Relaxed point defects in Ag2CdSiTe2Se2 (Fmm2)

Each is one defect in a periodic cell, named by the atoms that it adds and removes. Nearby atoms may have rearranged, and its site needn't be the most stable one. Unless it was free, the lattice is the bulk crystal's, which may come from another functional.

One Se vacancy (Ag16Cd8Se15Si8Te16), relaxed in r2SCAN+rVV10:
63
Lattice="-8.4398 8.7099 0 -8.4398 -8.7099 0 25.3194 0 12.2156" pbc="T T T"
Ag -6.299 -6.543 0.022
Ag -6.299 6.543 0.022
Se -6.606 -4.339 1.443
Se -6.07 0 1.381
Se -6.606 4.339 1.443
Se -1.902 -4.388 1.484
Se -10.841 0 1.537
Se -2.327 0 1.459
Se 2.342 0 1.494
Se -1.902 4.388 1.484
Si -0.014 -4.341 2.83
Cd -8.395 0 2.818
Si -4.226 0 2.779
Si -0.014 4.341 2.83
Cd -4.27 -4.438 2.925
Cd -0.025 0 2.944
Si 4.167 0 2.918
Cd -4.27 4.438 2.925
Te -4.299 -1.988 4.333
Te -4.299 1.988 4.333
Te -0.027 -6.346 4.358
Te 0.115 -2.399 4.439
Te 0.115 2.399 4.439
Te -0.027 6.346 4.358
Te 3.923 -1.926 4.543
Te 3.923 1.926 4.543
Ag -2.136 -2.231 5.998
Ag 6.199 -2.221 5.985
Ag -2.136 2.231 5.998
Ag 6.199 2.221 5.985
Ag 10.488 -2.316 6.202
Ag 10.488 2.316 6.202
Ag 1.844 -1.373 6.832
Ag 1.844 1.373 6.832
Se 6.834 0 7.395
Se 15.05 0 7.376
Se 10.865 -4.626 7.45
Se 6.141 -4.331 7.539
Se 10.469 0 7.52
Se 6.141 4.331 7.539
Se 10.865 4.626 7.45
Si 17.11 0 8.467
Cd 8.547 -4.358 8.919
Si 12.707 -4.417 8.855
Si 8.614 0 8.871
Cd 12.849 0 8.92
Cd 8.547 4.358 8.919
Si 12.707 4.417 8.855
Cd 4.931 0 9.165
Te 16.841 -1.88 10.243
Te 16.841 1.88 10.243
Te 12.664 -2.421 10.41
Te 8.471 -1.98 10.435
Te 8.471 1.98 10.435
Te 12.664 2.421 10.41
Te 12.599 -6.376 10.455
Te 12.599 6.376 10.455
Ag 14.744 -6.499 12.214
Ag 18.783 -2.178 12.157
Ag 14.805 -2.137 12.187
Ag 14.805 2.137 12.187
Ag 18.783 2.178 12.157
Ag 14.744 6.499 12.214
